Relaxed structures: Ir(111) on CaF2(111) (fluorite structure)

The metal film is strained to fit the substrate, and the learned potential PET-MAD placed it. DFT then relaxed the substrate's upper half and the film's two nearest planes, with the rest of the film rigid.

The substrate's slab alone (21 Ca and 42 F atoms), relaxed in r2SCAN+rVV10:
63
Lattice="-9.5745 3.3167 0 -7.6596 -6.6334 0 0 0 27.9541" pbc="T T F"
F -11.485 -4.422 5.5
F -7.655 -4.422 5.5
F -13.4 -1.105 5.5
F -9.57 -1.105 5.5
F -5.74 -1.105 5.5
F -1.91 -1.105 5.5
F -7.655 2.212 5.5
Ca -9.573 -5.53 6.313
Ca -15.318 -2.213 6.313
Ca -11.488 -2.213 6.313
Ca -7.658 -2.213 6.313
Ca -3.828 -2.213 6.313
Ca -9.573 1.104 6.313
Ca -5.743 1.104 6.313
F -13.402 -3.317 7.116
F -9.572 -3.317 7.116
F -5.742 -3.317 7.116
F -11.487 0 7.116
F -7.657 0 7.116
F -3.827 0 7.116
F -9.572 3.316 7.116
F -9.574 -5.528 8.659
F -15.319 -2.211 8.659
F -11.489 -2.211 8.659
F -7.659 -2.211 8.659
F -3.829 -2.211 8.659
F -9.574 1.105 8.659
F -5.744 1.105 8.659
Ca -13.404 -3.317 9.454
Ca -9.575 -3.317 9.454
Ca -5.745 -3.317 9.454
Ca -11.489 0 9.454
Ca -7.66 0 9.454
Ca -3.83 0 9.454
Ca 0 0 9.454
F -11.489 -4.422 10.252
F -7.66 -4.422 10.252
F -13.404 -1.105 10.252
F -9.575 -1.105 10.252
F -5.745 -1.105 10.252
F -1.915 -1.105 10.252
F -7.66 2.211 10.252
F -13.406 -3.319 11.797
F -9.576 -3.319 11.797
F -5.746 -3.319 11.797
F -11.491 -0.003 11.797
F -7.661 -0.003 11.797
F -3.831 -0.003 11.797
F -0.002 -0.003 11.797
Ca -11.494 -4.424 12.597
Ca -7.664 -4.424 12.597
Ca -13.409 -1.107 12.597
Ca -9.579 -1.107 12.597
Ca -5.749 -1.107 12.597
Ca -1.919 -1.107 12.597
Ca -7.664 2.21 12.597
F -9.578 -5.53 13.413
F -15.323 -2.214 13.413
F -11.493 -2.214 13.413
F -7.663 -2.214 13.413
F -3.833 -2.214 13.413
F -9.578 1.103 13.413
F -5.748 1.103 13.413

The strained film alone (52 Ir atoms), relaxed in r2SCAN+rVV10:
52
Lattice="-9.5745 3.3167 0 -7.6596 -6.6334 0 0 0 27.9541" pbc="T T F"
Ir -9.203 -5.458 15.853
Ir -4.784 -3.417 15.853
Ir -7.583 -3.162 15.853
Ir -10.381 -2.907 15.853
Ir -13.18 -2.652 15.853
Ir -15.979 -2.397 15.853
Ir -3.164 -1.121 15.853
Ir -5.962 -0.866 15.853
Ir -8.761 -0.611 15.853
Ir -11.56 -0.355 15.853
Ir -4.342 1.431 15.853
Ir -7.141 1.686 15.853
Ir -9.939 1.941 15.853
Ir -7.878 -6.394 17.98
Ir -6.257 -4.098 17.98
Ir -9.056 -3.843 17.98
Ir -11.855 -3.588 17.98
Ir -14.653 -3.333 17.98
Ir -4.637 -1.802 17.98
Ir -7.436 -1.547 17.98
Ir -10.234 -1.292 17.98
Ir -13.033 -1.037 17.98
Ir -3.017 0.494 17.98
Ir -5.815 0.749 17.98
Ir -8.614 1.004 17.98
Ir -11.413 1.26 17.98
Ir -7.73 -4.778 20.108
Ir -10.529 -4.523 20.108
Ir -13.327 -4.268 20.108
Ir -3.311 -2.737 20.108
Ir -6.11 -2.482 20.108
Ir -8.908 -2.227 20.108
Ir -11.707 -1.971 20.108
Ir -14.506 -1.716 20.108
Ir -1.691 -0.441 20.108
Ir -4.489 -0.186 20.108
Ir -7.288 0.07 20.108
Ir -10.087 0.325 20.108
Ir -8.466 2.621 20.108
Ir -9.203 -5.458 22.322
Ir -4.784 -3.417 22.322
Ir -7.583 -3.162 22.322
Ir -10.381 -2.907 22.322
Ir -13.18 -2.652 22.322
Ir -15.979 -2.397 22.322
Ir -3.164 -1.121 22.322
Ir -5.962 -0.866 22.322
Ir -8.761 -0.611 22.322
Ir -11.56 -0.356 22.322
Ir -4.342 1.43 22.322
Ir -7.141 1.685 22.322
Ir -9.939 1.941 22.322
